Relaxed structures: Sb4Te3

In Sb4Te3, one Sb atom in 16 (6-fold site) was replaced by Be, Ca or Y. All runs used one cell of 28 atoms, in which the atoms and the lattice relaxed.

Sb4Te3 (R-3m), relaxed in TM (VASP):
{"group": "R-3m", "cell": {"a": 4.262, "c": 41.541}, "sites": [["Sb", "6c", 0, 0, 0.148], ["Sb", "6c", 0, 0, 0.2863], ["Te", "3a", 0, 0, 0], ["Te", "6c", 0, 0, 0.4213]]}

Sb4Te3 (R-3m), relaxed in TPSSh (VASP):
{"group": "R-3m", "cell": {"a": 4.3, "c": 42.247}, "sites": [["Sb", "6c", 0, 0, 0.1485], ["Sb", "6c", 0, 0, 0.2865], ["Te", "3a", 0, 0, 0], ["Te", "6c", 0, 0, 0.4202]]}

Sb4Te3 (R-3m), relaxed in AM05 (SIESTA):
{"group": "R-3m", "cell": {"a": 4.343, "c": 41.103}, "sites": [["Sb", "6c", 0, 0, 0.148], ["Sb", "6c", 0, 0, 0.2857], ["Te", "3a", 0, 0, 0], ["Te", "6c", 0, 0, 0.4223]]}

Be substituting for Sb (6-fold site) in Sb4Te3 (R-3m), 1 in 16, relaxed in r2SCAN (our DFT code) (doubtful):
{"group": "R3m", "cell": {"a": 8.543, "c": 43.56}, "sites": [["Be", "3a", 0, 0, 0.2606], ["Sb", "3a", 0, 0, 0.1487], ["Sb", "3a", 0, 0, 0.7056], ["Sb", "3a", 0, 0, 0.8507], ["Sb", "9b", 0.0005, 0.5003, 0.1494], ["Sb", "9b", 0.0019, 0.5009, 0.8512], ["Sb", "9b", 0.0053, 0.5027, 0.7155], ["Sb", "9b", 0.0059, 0.503, 0.2899], ["Te", "3a", 0, 0, 0.0021], ["Te", "3a", 0, 0, 0.4206], ["Te", "3a", 0, 0, 0.5832], ["Te", "9b", 0.0042, 0.5021, 0.0002], ["Te", "9b", 0.0044, 0.5022, 0.4192], ["Te", "9b", 0.1733, 0.3467, 0.9175]]}

Be substituting for Sb (6-fold site) in Sb4Te3 (R-3m), 1 in 16, relaxed in PBEsol (our DFT code):
{"group": "R3m", "cell": {"a": 8.48, "c": 41.141}, "sites": [["Be", "3a", 0, 0, 0.2621], ["Sb", "3a", 0, 0, 0.147], ["Sb", "3a", 0, 0, 0.708], ["Sb", "3a", 0, 0, 0.8525], ["Sb", "9b", 0.0028, 0.5014, 0.7163], ["Sb", "9b", 0.004, 0.502, 0.8529], ["Sb", "9b", 0.0062, 0.5031, 0.2878], ["Sb", "9b", 0.1668, 0.3335, 0.4821], ["Te", "3a", 0, 0, 0.0012], ["Te", "3a", 0, 0, 0.4242], ["Te", "3a", 0, 0, 0.5778], ["Te", "9b", 0.007, 0.5035, 0.423], ["Te", "9b", 0.0096, 0.5048, 0.9996], ["Te", "9b", 0.1746, 0.3493, 0.914]]}

Be substituting for Sb (6-fold site) in Sb4Te3 (R-3m), 1 in 16, relaxed in r2SCAN+SOC (our DFT code):
{"group": "R3m", "cell": {"a": 8.545, "c": 43.632}, "sites": [["Be", "3a", 0, 0, 0.7393], ["Sb", "3a", 0, 0, 0.1494], ["Sb", "3a", 0, 0, 0.2948], ["Sb", "3a", 0, 0, 0.8513], ["Sb", "9b", 0.1669, 0.3339, 0.1839], ["Sb", "9b", 0.1676, 0.3353, 0.4821], ["Sb", "9b", 0.1694, 0.3389, 0.6177], ["Sb", "9b", 0.1696, 0.3392, 0.0434], ["Te", "3a", 0, 0, 0.4169], ["Te", "3a", 0, 0, 0.5794], ["Te", "3a", 0, 0, 0.9979], ["Te", "9b", 0.0135, 0.5068, 0.4158], ["Te", "9b", 0.1689, 0.3379, 0.3332], ["Te", "9b", 0.169, 0.3381, 0.9141]]}

Be substituting for Sb (6-fold site) in Sb4Te3 (R-3m), 1 in 16, relaxed in TM (VASP):
{"group": "R3m", "cell": {"a": 8.401, "c": 42.122}, "sites": [["Be", "3a", 0, 0, 0.262], ["Sb", "3a", 0, 0, 0.1473], ["Sb", "3a", 0, 0, 0.7061], ["Sb", "3a", 0, 0, 0.8518], ["Sb", "9b", 0.0012, 0.5006, 0.1488], ["Sb", "9b", 0.004, 0.502, 0.716], ["Sb", "9b", 0.0042, 0.5021, 0.8526], ["Sb", "9b", 0.0068, 0.5034, 0.2889], ["Te", "3a", 0, 0, 0.0017], ["Te", "3a", 0, 0, 0.423], ["Te", "3a", 0, 0, 0.5798], ["Te", "9b", 0.0093, 0.5047, 0.4215], ["Te", "9b", 0.0122, 0.5061, 0.9996], ["Te", "9b", 0.173, 0.346, 0.9155]]}

Be substituting for Sb (6-fold site) in Sb4Te3 (R-3m), 1 in 16, relaxed in HSE06 (our DFT code):
{"group": "R3m", "cell": {"a": 8.488, "c": 43.154}, "sites": [["Be", "3a", 0, 0, 0.7394], ["Sb", "3a", 0, 0, 0.1488], ["Sb", "3a", 0, 0, 0.2954], ["Sb", "3a", 0, 0, 0.8514], ["Sb", "9b", 0.1667, 0.3333, 0.1839], ["Sb", "9b", 0.1677, 0.3355, 0.4818], ["Sb", "9b", 0.1694, 0.3389, 0.0438], ["Sb", "9b", 0.1695, 0.339, 0.6173], ["Te", "3a", 0, 0, 0.4174], ["Te", "3a", 0, 0, 0.5787], ["Te", "3a", 0, 0, 0.9979], ["Te", "9b", 0.0127, 0.5064, 0.4164], ["Te", "9b", 0.1689, 0.3378, 0.3335], ["Te", "9b", 0.169, 0.338, 0.9138]]}

Ca substituting for Sb (6-fold site) in Sb4Te3 (R-3m), 1 in 16, relaxed in r2SCAN (our DFT code) (doubtful):
{"group": "R3m", "cell": {"a": 8.623, "c": 43.367}, "sites": [["Ca", "3a", 0, 0, 0.7081], ["Sb", "3a", 0, 0, 0.1499], ["Sb", "3a", 0, 0, 0.2839], ["Sb", "3a", 0, 0, 0.8507], ["Sb", "9b", 0.0003, 0.5002, 0.8515], ["Sb", "9b", 0.0011, 0.5005, 0.1496], ["Sb", "9b", 0.0033, 0.5016, 0.2883], ["Sb", "9b", 0.007, 0.5035, 0.7148], ["Te", "3a", 0, 0, 0.0008], ["Te", "3a", 0, 0, 0.4196], ["Te", "3a", 0, 0, 0.582], ["Te", "9b", 0.0029, 0.5014, 0.9983], ["Te", "9b", 0.0031, 0.5016, 0.5808], ["Te", "9b", 0.168, 0.336, 0.7518]]}

Ca substituting for Sb (6-fold site) in Sb4Te3 (R-3m), 1 in 16, relaxed in PBEsol (our DFT code):
{"group": "R3m", "cell": {"a": 8.565, "c": 41.025}, "sites": [["Ca", "3a", 0, 0, 0.7101], ["Sb", "3a", 0, 0, 0.148], ["Sb", "3a", 0, 0, 0.2835], ["Sb", "3a", 0, 0, 0.8519], ["Sb", "9b", 0.0006, 0.5003, 0.1481], ["Sb", "9b", 0.0011, 0.5006, 0.8524], ["Sb", "9b", 0.002, 0.501, 0.2861], ["Sb", "9b", 0.005, 0.5025, 0.7163], ["Te", "3a", 0, 0, 0.0004], ["Te", "3a", 0, 0, 0.4236], ["Te", "3a", 0, 0, 0.5772], ["Te", "9b", 0.0004, 0.5002, 0.4228], ["Te", "9b", 0.0028, 0.5014, 0.577], ["Te", "9b", 0.0046, 0.5023, 0.999]]}

Ca substituting for Sb (6-fold site) in Sb4Te3 (R-3m), 1 in 16, relaxed in r2SCAN+SOC (our DFT code):
{"group": "R3m", "cell": {"a": 8.631, "c": 43.332}, "sites": [["Ca", "3a", 0, 0, 0.7081], ["Sb", "3a", 0, 0, 0.1498], ["Sb", "3a", 0, 0, 0.2839], ["Sb", "3a", 0, 0, 0.8507], ["Sb", "9b", 0.0003, 0.5001, 0.8514], ["Sb", "9b", 0.0009, 0.5004, 0.1495], ["Sb", "9b", 0.0032, 0.5016, 0.2882], ["Sb", "9b", 0.0069, 0.5035, 0.7149], ["Te", "3a", 0, 0, 0.0007], ["Te", "3a", 0, 0, 0.4198], ["Te", "3a", 0, 0, 0.5818], ["Te", "9b", 0.0028, 0.5014, 0.9984], ["Te", "9b", 0.0031, 0.5016, 0.5807], ["Te", "9b", 0.1678, 0.3355, 0.752]]}

Ca substituting for Sb (6-fold site) in Sb4Te3 (R-3m), 1 in 16, relaxed in TM (VASP):
{"group": "R3m", "cell": {"a": 8.492, "c": 42.014}, "sites": [["Ca", "3a", 0, 0, 0.7088], ["Sb", "3a", 0, 0, 0.1489], ["Sb", "3a", 0, 0, 0.2829], ["Sb", "3a", 0, 0, 0.8514], ["Sb", "9b", 0.0006, 0.5003, 0.8524], ["Sb", "9b", 0.0014, 0.5007, 0.1485], ["Sb", "9b", 0.0028, 0.5014, 0.2872], ["Sb", "9b", 0.0065, 0.5032, 0.7158], ["Te", "3a", 0, 0, 0.0007], ["Te", "3a", 0, 0, 0.4222], ["Te", "3a", 0, 0, 0.5792], ["Te", "9b", 0.0046, 0.5023, 0.5782], ["Te", "9b", 0.0064, 0.5032, 0.9985], ["Te", "9b", 0.1667, 0.3335, 0.7547]]}

Ca substituting for Sb (6-fold site) in Sb4Te3 (R-3m), 1 in 16, relaxed in HSE06 (our DFT code):
{"group": "R3m", "cell": {"a": 8.575, "c": 42.895}, "sites": [["Ca", "3a", 0, 0, 0.7083], ["Sb", "3a", 0, 0, 0.1495], ["Sb", "3a", 0, 0, 0.2832], ["Sb", "3a", 0, 0, 0.8506], ["Sb", "9b", 0.0006, 0.5003, 0.8515], ["Sb", "9b", 0.0013, 0.5007, 0.1492], ["Sb", "9b", 0.004, 0.502, 0.2882], ["Sb", "9b", 0.0074, 0.5037, 0.7151], ["Te", "3a", 0, 0, 0.001], ["Te", "3a", 0, 0, 0.4203], ["Te", "3a", 0, 0, 0.5817], ["Te", "9b", 0.0033, 0.5017, 0.5803], ["Te", "9b", 0.0037, 0.5018, 0.9982], ["Te", "9b", 0.1685, 0.337, 0.7526]]}

Y substituting for Sb (6-fold site) in Sb4Te3 (R-3m), 1 in 16, relaxed in r2SCAN (our DFT code):
{"group": "R3m", "cell": {"a": 8.624, "c": 44.022}, "sites": [["Sb", "3a", 0, 0, 0.1511], ["Sb", "3a", 0, 0, 0.2826], ["Sb", "3a", 0, 0, 0.8504], ["Sb", "9b", 0.002, 0.501, 0.1499], ["Sb", "9b", 0.0024, 0.5012, 0.289], ["Sb", "9b", 0.0045, 0.5022, 0.7136], ["Sb", "9b", 0.1673, 0.3345, 0.1852], ["Te", "3a", 0, 0, 0.0007], ["Te", "3a", 0, 0, 0.4179], ["Te", "3a", 0, 0, 0.5837], ["Te", "9b", 0.0027, 0.5013, 0.4165], ["Te", "9b", 0.0043, 0.5022, 0.5819], ["Te", "9b", 0.1674, 0.3348, 0.3328], ["Y", "3a", 0, 0, 0.7072]]}

Y substituting for Sb (6-fold site) in Sb4Te3 (R-3m), 1 in 16, relaxed in PBEsol (our DFT code):
{"group": "R3m", "cell": {"a": 8.587, "c": 41.076}, "sites": [["Sb", "3a", 0, 0, 0.1487], ["Sb", "3a", 0, 0, 0.7182], ["Sb", "3a", 0, 0, 0.8508], ["Sb", "9b", 0.0002, 0.5001, 0.1471], ["Sb", "9b", 0.1674, 0.3348, 0.047], ["Sb", "9b", 0.1676, 0.3351, 0.1852], ["Sb", "9b", 0.1685, 0.337, 0.6174], ["Te", "3a", 0, 0, 0.4219], ["Te", "3a", 0, 0, 0.577], ["Te", "3a", 0, 0, 0.9995], ["Te", "9b", 0.1668, 0.3337, 0.3333], ["Te", "9b", 0.1685, 0.3369, 0.7562], ["Te", "9b", 0.1702, 0.3405, 0.9115], ["Y", "3a", 0, 0, 0.2905]]}

Y substituting for Sb (6-fold site) in Sb4Te3 (R-3m), 1 in 16, relaxed in r2SCAN+SOC (our DFT code):
{"group": "R3m", "cell": {"a": 8.631, "c": 43.963}, "sites": [["Sb", "3a", 0, 0, 0.151], ["Sb", "3a", 0, 0, 0.2824], ["Sb", "3a", 0, 0, 0.8504], ["Sb", "9b", 0.0019, 0.501, 0.1499], ["Sb", "9b", 0.0025, 0.5013, 0.2889], ["Sb", "9b", 0.0046, 0.5023, 0.7137], ["Sb", "9b", 0.1672, 0.3344, 0.1851], ["Te", "3a", 0, 0, 0.0006], ["Te", "3a", 0, 0, 0.4181], ["Te", "3a", 0, 0, 0.5834], ["Te", "9b", 0.0031, 0.5015, 0.4167], ["Te", "9b", 0.0044, 0.5022, 0.5817], ["Te", "9b", 0.1675, 0.335, 0.3329], ["Y", "3a", 0, 0, 0.7072]]}

Y substituting for Sb (6-fold site) in Sb4Te3 (R-3m), 1 in 16, relaxed in TM (VASP):
{"group": "R3m", "cell": {"a": 8.506, "c": 42.261}, "sites": [["Sb", "3a", 0, 0, 0.1501], ["Sb", "3a", 0, 0, 0.2812], ["Sb", "3a", 0, 0, 0.8508], ["Sb", "9b", 0.0022, 0.5011, 0.2876], ["Sb", "9b", 0.003, 0.5015, 0.1486], ["Sb", "9b", 0.0045, 0.5022, 0.7151], ["Sb", "9b", 0.1673, 0.3345, 0.1862], ["Te", "3a", 0, 0, 0.0007], ["Te", "3a", 0, 0, 0.4211], ["Te", "3a", 0, 0, 0.5804], ["Te", "9b", 0.0022, 0.5011, 0.9996], ["Te", "9b", 0.0053, 0.5027, 0.4201], ["Te", "9b", 0.0062, 0.5031, 0.5786], ["Y", "3a", 0, 0, 0.7084]]}

Y substituting for Sb (6-fold site) in Sb4Te3 (R-3m), 1 in 16, relaxed in HSE06 (our DFT code):
{"group": "R3m", "cell": {"a": 8.583, "c": 43.301}, "sites": [["Sb", "3a", 0, 0, 0.151], ["Sb", "3a", 0, 0, 0.2818], ["Sb", "3a", 0, 0, 0.8508], ["Sb", "9b", 0.0021, 0.501, 0.1498], ["Sb", "9b", 0.0029, 0.5015, 0.2885], ["Sb", "9b", 0.0047, 0.5023, 0.714], ["Sb", "9b", 0.1673, 0.3346, 0.1856], ["Te", "3a", 0, 0, 0.0006], ["Te", "3a", 0, 0, 0.4187], ["Te", "3a", 0, 0, 0.5827], ["Te", "9b", 0.002, 0.501, 0.4174], ["Te", "9b", 0.0044, 0.5022, 0.5809], ["Te", "9b", 0.1671, 0.3343, 0.3327], ["Y", "3a", 0, 0, 0.7074]]}

Y substituting for Sb (6-fold site) in Sb4Te3 (R-3m), 1 in 16, relaxed in TPSSh (VASP):
{"group": "R3m", "cell": {"a": 8.592, "c": 42.789}, "sites": [["Sb", "3a", 0, 0, 0.1493], ["Sb", "3a", 0, 0, 0.7188], ["Sb", "3a", 0, 0, 0.8497], ["Sb", "9b", 0.0013, 0.5006, 0.1477], ["Sb", "9b", 0.1677, 0.3354, 0.1844], ["Sb", "9b", 0.1679, 0.3357, 0.0455], ["Sb", "9b", 0.169, 0.338, 0.6183], ["Te", "3a", 0, 0, 0.4187], ["Te", "3a", 0, 0, 0.5795], ["Te", "3a", 0, 0, 0.9991], ["Te", "9b", 0.1669, 0.3338, 0.3337], ["Te", "9b", 0.169, 0.338, 0.9142], ["Te", "9b", 0.1693, 0.3386, 0.7539], ["Y", "3a", 0, 0, 0.2921]]}

Y substituting for Sb (6-fold site) in Sb4Te3 (R-3m), 1 in 16, relaxed in AM05 (SIESTA):
{"group": "R3m", "cell": {"a": 8.668, "c": 41.649}, "sites": [["Sb", "3a", 0, 0, 0.1489], ["Sb", "3a", 0, 0, 0.7176], ["Sb", "3a", 0, 0, 0.8508], ["Sb", "9b", 0.1668, 0.3336, 0.4808], ["Sb", "9b", 0.1675, 0.3349, 0.0466], ["Sb", "9b", 0.1676, 0.3352, 0.1849], ["Sb", "9b", 0.1683, 0.3367, 0.6178], ["Te", "3a", 0, 0, 0.421], ["Te", "3a", 0, 0, 0.5777], ["Te", "3a", 0, 0, 0.9994], ["Te", "9b", 0.0007, 0.5003, 0.9999], ["Te", "9b", 0.1683, 0.3365, 0.7553], ["Te", "9b", 0.1709, 0.3417, 0.9126], ["Y", "3a", 0, 0, 0.291]]}
